Relaxed structures from a DFT study of one Ir atom on free-standing graphene with a single C vacancy whose 3 rim atoms are replaced by N

They can include metastable forms and reference structures, such as a clean host or a free molecule. Learned potentials proposed many of the starting structures, and made any amorphous part.

A slab (C68IrN3, net moment 2 μB), relaxed in r2SCAN+rVV10:
72
Lattice="14.7285 0 0 -7.3642 12.7552 0 0 0 14" pbc="T T F"
C 7.365 0.008 6.147
C -2.457 5.676 6.145
C 0 5.684 6.14
C 2.456 5.677 6.148
C -3.684 6.383 6.149
C -1.228 6.386 6.122
C 1.23 6.387 6.125
C -3.682 7.799 6.143
C -1.226 7.801 6.103
C 1.229 7.802 6.109
C -2.453 8.508 6.118
C 0.001 8.511 6.099
C 2.456 8.509 6.134
C -2.447 9.923 6.131
C 0.002 9.928 6.105
C -1.224 10.636 6.117
C 1.227 10.637 6.13
C -1.225 12.053 6.138
C 4.913 0.007 6.179
C 9.816 0.009 6.204
C 4.898 1.42 6.205
C 7.363 1.424 6.172
C 9.828 1.423 6.23
C 6.129 2.131 6.185
C 8.596 2.133 6.195
C 3.674 3.541 6.211
C 6.134 3.548 6.193
C 8.591 3.548 6.197
C 11.051 3.542 6.222
C -1.228 3.566 6.238
C 1.224 3.565 6.235
C -2.459 4.263 6.193
C 0 4.273 6.202
C 2.456 4.261 6.189
C 4.904 4.252 6.19
C 7.362 4.257 6.193
C 9.821 4.253 6.193
C 4.91 5.674 6.179
C 7.363 5.675 6.201
C 9.818 5.674 6.174
C 3.684 6.384 6.155
C 6.139 6.388 6.202
C 8.588 6.389 6.195
C 3.684 7.801 6.158
C 6.141 7.809 6.238
C 8.588 7.809 6.224
C -4.908 8.504 6.191
C 4.911 8.507 6.212
C -4.895 9.918 6.23
C 2.451 9.925 6.156
C -3.67 10.628 6.19
C 3.672 10.63 6.237
C -3.67 12.042 6.222
C 1.228 12.054 6.15
C 2.418 1.402 6.344
C 3.653 2.115 6.253
C 11.07 2.119 6.284
C 7.364 8.537 6.29
C 4.898 9.921 6.276
C 3.672 12.046 6.27
C 12.303 1.408 6.402
C -1.198 2.164 6.38
C 1.192 2.158 6.36
C 7.365 9.961 6.407
C -6.094 10.647 6.374
C -4.905 12.717 6.352
C 4.895 12.729 6.446
N -0.006 1.535 6.519
C 6.101 10.641 6.453
N -6.043 11.992 6.51
N 6.017 11.985 6.679
Ir 7.321 12.746 7.901

A slab (C68IrN3), relaxed in r2SCAN+rVV10:
72
Lattice="14.7285 0 0 -7.3642 12.7552 0 0 0 14" pbc="T T F"
C 7.363 0.001 6.15
C -1.23 6.376 6.13
C 1.228 6.376 6.135
C 11.044 6.375 6.148
C -3.682 7.791 6.139
C -1.228 7.792 6.105
C 1.227 7.791 6.11
C -2.454 8.499 6.117
C -0.001 8.501 6.099
C 2.452 8.499 6.126
C -2.448 9.915 6.131
C -0.001 9.919 6.103
C 2.447 9.915 6.141
C -1.226 10.628 6.118
C 1.224 10.628 6.123
C -1.226 12.047 6.143
C 1.225 12.047 6.147
C 4.914 0 6.191
C 9.812 0 6.195
C 4.9 1.415 6.225
C 7.363 1.418 6.176
C 9.827 1.415 6.224
C 6.13 2.126 6.196
C 8.596 2.126 6.195
C 3.676 3.534 6.239
C 6.135 3.543 6.203
C 8.591 3.543 6.2
C 11.05 3.534 6.232
C 4.906 4.247 6.204
C 9.82 4.247 6.198
C -0.001 4.262 6.238
C 2.457 4.251 6.213
C 7.363 4.252 6.196
C 12.269 4.251 6.205
C -2.457 5.667 6.151
C -0.001 5.672 6.157
C 2.455 5.667 6.159
C 4.91 5.668 6.181
C 7.363 5.671 6.196
C 9.817 5.668 6.174
C 3.682 6.375 6.157
C 6.138 6.384 6.193
C 8.588 6.384 6.188
C 3.681 7.791 6.15
C 6.139 7.805 6.214
C 8.588 7.805 6.208
C 4.907 8.499 6.192
C 9.819 8.499 6.18
C -4.895 9.914 6.223
C 4.893 9.914 6.237
C -3.67 10.622 6.19
C 3.668 10.621 6.204
C -3.668 12.037 6.229
C 3.667 12.037 6.24
C 3.657 2.111 6.291
C 11.069 2.111 6.287
C -1.227 3.555 6.272
C 1.226 3.555 6.277
C 7.363 8.536 6.256
C 7.364 9.962 6.346
C 2.425 1.398 6.407
C 12.301 1.399 6.404
C -1.207 2.154 6.448
C -6.097 10.646 6.353
C 6.095 10.646 6.362
C -4.899 12.711 6.374
C 4.896 12.713 6.382
C 1.204 2.153 6.454
N -6.038 11.994 6.511
N 6.037 11.994 6.52
N -0.002 1.555 6.683
Ir -0.009 0.042 7.901

A slab (C68IrN3), relaxed in r2SCAN+rVV10:
72
Lattice="14.7285 0 0 -7.3642 12.7552 0 0 0 14" pbc="T T F"
C 7.365 0.003 6.146
C -2.457 5.671 6.145
C 0 5.678 6.139
C 2.456 5.671 6.148
C -1.228 6.381 6.122
C 1.23 6.381 6.125
C 11.044 6.377 6.149
C -3.682 7.793 6.143
C -1.226 7.796 6.102
C 1.229 7.796 6.109
C -2.453 8.502 6.117
C 0.001 8.505 6.099
C 2.456 8.503 6.135
C -2.447 9.917 6.13
C 0.002 9.922 6.104
C -1.224 10.631 6.116
C 1.227 10.632 6.13
C -1.225 12.048 6.138
C 4.913 0.001 6.178
C 9.816 0.004 6.205
C 4.898 1.415 6.204
C 7.363 1.419 6.172
C 9.828 1.418 6.232
C 6.129 2.126 6.185
C 8.596 2.127 6.196
C 3.674 3.535 6.21
C 6.134 3.542 6.193
C 8.591 3.543 6.198
C 11.051 3.537 6.224
C -1.228 3.56 6.239
C 1.224 3.559 6.234
C 4.904 4.247 6.189
C 9.821 4.247 6.194
C -2.459 4.257 6.194
C -0.001 4.268 6.202
C 2.456 4.255 6.189
C 7.362 4.252 6.193
C 4.91 5.668 6.179
C 7.363 5.67 6.201
C 9.818 5.669 6.174
C 3.684 6.378 6.155
C 6.139 6.382 6.202
C 8.588 6.383 6.195
C 3.684 7.795 6.158
C 6.141 7.803 6.239
C 8.588 7.803 6.225
C 4.911 8.501 6.213
C 9.82 8.498 6.191
C -4.895 9.913 6.23
C 2.451 9.919 6.157
C -3.67 10.622 6.19
C 3.672 10.624 6.239
C -3.67 12.037 6.222
C 1.228 12.049 6.151
C 2.418 1.396 6.343
C 3.653 2.11 6.252
C 11.07 2.113 6.286
C 7.364 8.532 6.291
C 4.898 9.916 6.278
C 3.671 12.04 6.273
C 12.303 1.402 6.405
C -1.198 2.159 6.382
C 1.192 2.153 6.361
C 7.365 9.955 6.408
C -6.094 10.641 6.374
C -4.905 12.711 6.352
C 4.895 12.723 6.449
N -0.005 1.53 6.521
C 6.101 10.635 6.455
N -6.043 11.986 6.51
N 6.017 11.979 6.683
Ir 7.322 12.742 7.901

A slab (C68N3, net moment 1 μB), relaxed in r2SCAN+rVV10:
71
Lattice="14.7285 0 0 -7.3642 12.7552 0 0 0 14" pbc="T T F"
N -0.01 1.505 6.828
C 4.91 0.001 6.938
C 2.404 1.394 6.861
C 4.893 1.416 6.925
C -1.17 2.148 6.933
C 1.161 2.143 6.869
C 3.638 2.107 6.901
C 6.125 2.127 6.945
C 3.667 3.538 6.924
C 1.219 3.564 6.927
C 2.45 4.26 6.937
C 4.899 4.251 6.946
N -6.071 12.004 6.86
C -3.672 12.038 6.933
C -4.932 12.698 6.881
C 7.364 0.006 6.961
C 9.819 0.003 6.978
C 7.362 1.422 6.96
C 9.832 1.418 6.987
C 12.318 1.399 7.001
C 8.599 2.128 6.976
C 11.083 2.11 6.992
C 6.131 3.546 6.952
C 8.593 3.547 6.978
C 11.057 3.541 6.986
C -1.224 3.568 6.966
C -2.454 4.262 6.988
C -0.001 4.273 6.951
C 7.362 4.257 6.971
C 9.825 4.252 6.986
C -2.456 5.677 6.991
C 0 5.688 6.967
C 2.454 5.677 6.957
C 4.907 5.675 6.964
C 7.363 5.678 6.982
C 9.819 5.675 6.991
C -3.683 6.384 6.994
C -1.228 6.388 6.983
C 1.228 6.388 6.966
C 3.681 6.384 6.965
C 6.137 6.393 6.981
C 8.589 6.393 6.99
C -3.68 7.799 6.994
C -1.226 7.802 6.984
C 1.228 7.802 6.974
C 3.681 7.801 6.973
C 6.138 7.816 6.996
C 8.589 7.815 6.994
C -4.905 8.509 6.995
C -2.451 8.507 6.986
C 0.001 8.51 6.978
C 2.453 8.509 6.976
C 4.907 8.512 6.985
C 7.364 8.555 7.004
C -4.891 9.921 6.976
C -2.443 9.92 6.971
C 0.001 9.926 6.973
C 2.447 9.922 6.984
C 4.896 9.927 7.002
C 7.365 9.979 7.017
C -3.669 10.627 6.959
C -1.223 10.634 6.967
C 1.225 10.635 6.974
C 3.672 10.63 6.999
C -6.094 10.678 6.953
C 3.674 12.042 6.997
C -1.226 12.051 6.957
C 1.226 12.052 6.969
C 6.101 10.684 7.063
C 4.931 12.707 7.055
N 6.068 12.015 7.172
